Relaxed structures: Cmcm Sr2Ta2O7(010) on P4/nmm SrTiN2(001)

2 cells of Sr2Ta2O7(010) on 3 of SrTiN2(001), with [100] along [100]; the film is strained by +2.2% and −2.0% in the plane and +0.1% along its normal. The learned potential PET-MAD placed the film on the substrate, for up to three pairs of terminations. DFT then relaxed up to 6 Å on each side of the interface, with the rest of the substrate held and the rest of the film rigid, and the same atoms of each slab alone.

The interface (36 N, 56 O, 34 Sr, 16 Ta and 18 Ti atoms), relaxed in r2SCAN+rVV10:
160
Lattice="3.877 0 0 0 11.6311 0 0 0 61.44" pbc="T T F"
Sr 0.007 1.942 6.788
Sr 0.007 5.819 6.788
Sr 0.007 9.696 6.788
N 1.942 0 6.945
N 1.942 3.877 6.945
N 1.942 7.754 6.945
Ti 1.94 0.003 8.76
Ti 1.94 3.88 8.76
Ti 1.94 7.757 8.76
N 3.875 0.002 9.42
N 1.935 1.941 9.422
N 3.875 3.879 9.42
N 1.935 5.818 9.422
N 3.875 7.756 9.42
N 1.935 9.695 9.422
Ti 0 1.94 10.078
Ti 0 5.817 10.078
Ti 0 9.694 10.078
N 0 1.938 11.906
N 0 5.816 11.906
N 0 9.693 11.906
Sr 1.939 0 12.012
Sr 1.939 3.877 12.012
Sr 1.939 7.754 12.012
Sr 0 1.938 14.502
Sr 0 5.816 14.502
Sr 0 9.693 14.502
N 1.939 0 14.609
N 1.939 3.877 14.609
N 1.939 7.754 14.609
Ti 1.939 0 16.437
Ti 1.939 3.877 16.437
Ti 1.939 7.754 16.437
N 0 0 17.104
N 1.939 1.938 17.104
N 0 3.877 17.104
N 1.939 5.816 17.104
N 0 7.754 17.104
N 1.939 9.693 17.104
Ti 0 1.938 17.77
Ti 0 5.816 17.77
Ti 0 9.693 17.77
N 0 1.938 19.598
N 0 5.816 19.598
N 0 9.693 19.598
Sr 1.939 0 19.705
Sr 1.939 3.877 19.705
Sr 1.939 7.754 19.705
Sr 0 1.938 22.195
Sr 0 5.816 22.195
Sr 0 9.693 22.195
N 1.939 0 22.301
N 1.939 3.877 22.301
N 1.939 7.754 22.301
Ti 1.938 3.877 24.114
Ti 1.939 7.758 24.13
Ti 1.938 11.627 24.13
N 0 3.877 24.714
N 1.938 1.931 24.76
N 1.938 5.823 24.759
N 0 7.766 24.819
N 1.938 9.693 24.835
N 0 11.62 24.82
Ti 0 1.975 25.427
Ti 0 5.78 25.426
Ti 0 9.693 25.504
N 0 2.003 27.227
N 0 5.752 27.226
Sr 1.938 0.163 27.358
Sr 1.938 7.591 27.355
N 0 9.691 27.356
Sr 1.938 3.878 27.574
Sr 0 9.687 29.796
O 1.938 8.123 29.857
O 1.938 11.249 29.854
O 1.938 2.479 30.027
O 1.938 5.26 30.021
Sr 3.877 3.87 30.847
Ta 1.938 0.984 31.089
Ta 1.938 6.752 31.087
O 3.877 1.032 31.493
O 3.877 6.698 31.492
O 1.938 2.425 32.786
O 1.938 5.296 32.779
O 1.938 8.181 32.79
O 1.938 11.174 32.786
Ta 1.938 3.865 34.045
Ta 1.938 9.68 33.966
Sr 3.876 0.924 34.066
Sr 3.877 6.806 34.066
O 3.877 3.864 34.229
O 3.876 9.679 34.235
O 1.937 2.415 35.508
O 1.94 5.317 35.504
O 1.937 8.231 35.508
O 1.94 11.133 35.504
O 3.876 0.957 36.757
O 3.876 6.772 36.757
Sr 3.876 3.864 36.923
Sr 3.876 9.68 36.923
Ta 1.938 0.956 37.016
Ta 1.938 6.772 37.016
O 1.939 2.431 38.222
O 1.937 5.296 38.222
O 1.939 8.247 38.222
O 1.937 11.112 38.222
O 3.876 3.865 39.516
O 3.876 9.681 39.516
Ta 1.938 3.863 39.846
Ta 1.938 9.679 39.846
O 1.938 2.51 41.129
O 1.938 5.215 41.132
O 1.938 8.325 41.129
O 1.938 11.031 41.132
Sr 0 0.954 41.309
Sr 0 6.77 41.309
Sr 1.938 3.862 43.307
Sr 1.938 9.678 43.307
O 3.876 2.306 43.483
O 0 5.417 43.489
O 3.876 8.122 43.483
O 0 11.233 43.489
Ta 3.876 0.956 44.771
Ta 3.876 6.772 44.771
O 1.938 0.959 45.1
O 1.938 6.774 45.1
O 0 2.388 46.397
O 3.876 5.341 46.397
O 0 8.203 46.397
O 3.876 11.157 46.397
Ta 3.876 3.865 47.601
Ta 3.876 9.68 47.601
Sr 1.938 0.957 47.692
Sr 1.938 6.772 47.692
O 1.938 3.864 47.859
O 1.938 9.68 47.859
O 3.875 2.415 49.116
O 0.001 5.317 49.112
O 3.875 8.231 49.116
O 0.001 11.133 49.112
O 1.938 0.957 50.365
O 1.938 6.772 50.365
Ta 0.001 0.957 50.615
Sr 1.94 3.864 50.558
Ta 0.001 6.772 50.615
Sr 1.94 9.68 50.558
O 3.876 2.417 51.834
O 3.873 5.322 51.845
O 3.876 8.233 51.834
O 3.873 11.137 51.845
O 1.938 3.864 53.149
O 1.938 9.68 53.149
Ta 0 3.852 53.561
Ta 0 9.667 53.561
Sr 1.937 0.933 54.134
Sr 1.937 6.748 54.134
O 3.876 2.387 54.654
O 0 5.303 54.671
O 3.876 8.203 54.654
O 0 11.119 54.671

The strained slab of Cmcm Sr2Ta2O7(010) alone (56 O, 16 Sr and 16 Ta atoms), relaxed in r2SCAN+rVV10:
88
Lattice="3.877 0 0 0 11.6311 0 0 0 38.4" pbc="T T F"
O 1.937 2.083 6.786
O 1.937 7.899 6.786
O 1.937 5.003 7.024
O 1.937 10.818 7.024
Sr 3.876 3.474 7.372
Sr 3.876 9.29 7.372
Ta 1.937 0.716 8.009
Ta 1.937 6.532 8.008
O 3.876 0.891 8.417
O 3.876 6.707 8.416
O 1.938 2.477 9.631
O 1.938 8.293 9.631
O 1.937 5.395 9.823
O 1.937 11.21 9.824
Ta 1.937 3.84 10.946
Ta 1.937 9.655 10.946
Sr 3.876 0.934 11.004
Sr 3.876 6.75 11.004
O 3.876 3.835 11.183
O 3.876 9.651 11.183
O 1.939 5.314 12.447
O 1.939 11.129 12.447
O 1.936 2.412 12.451
O 1.936 8.227 12.451
O 3.876 0.953 13.7
O 3.876 6.768 13.7
Sr 3.875 3.86 13.866
Sr 3.875 9.676 13.866
Ta 1.937 0.953 13.959
Ta 1.937 6.768 13.959
O 1.939 2.428 15.166
O 1.936 5.293 15.165
O 1.939 8.243 15.166
O 1.936 11.108 15.165
O 3.876 3.862 16.46
O 3.876 9.677 16.46
Ta 1.937 3.86 16.789
Ta 1.937 9.675 16.789
O 1.937 2.506 18.072
O 1.937 5.211 18.075
O 1.937 8.322 18.072
O 1.937 11.027 18.075
Sr 3.876 0.95 18.252
Sr 3.876 6.766 18.252
Sr 1.938 3.858 20.25
Sr 1.938 9.674 20.25
O 3.875 2.302 20.426
O 3.876 5.413 20.432
O 3.875 8.118 20.426
O 3.876 11.229 20.432
Ta 3.876 0.953 21.714
Ta 3.876 6.768 21.714
O 1.937 0.955 22.044
O 1.937 6.771 22.044
O 0 2.384 23.34
O 3.875 5.338 23.34
O 0 8.199 23.34
O 3.875 11.153 23.34
Ta 3.876 3.861 24.545
Ta 3.876 9.676 24.545
Sr 1.937 0.953 24.636
Sr 1.937 6.769 24.636
O 1.937 3.861 24.802
O 1.937 9.676 24.802
O 3.874 2.412 26.059
O 0 5.314 26.055
O 3.874 8.227 26.059
O 0 11.129 26.055
O 1.937 0.953 27.308
O 1.937 6.768 27.308
Sr 1.94 3.861 27.501
Sr 1.94 9.676 27.501
Ta 0 0.953 27.558
Ta 0 6.769 27.558
O 3.875 2.414 28.777
O 3.873 5.318 28.788
O 3.875 8.229 28.777
O 3.873 11.134 28.788
O 1.938 3.861 30.093
O 1.938 9.676 30.093
Ta 0 3.848 30.505
Ta 0 9.663 30.505
Sr 1.937 0.929 31.077
Sr 1.937 6.744 31.077
O 3.876 2.384 31.597
O 3.876 5.299 31.614
O 3.876 8.199 31.597
O 3.876 11.115 31.614
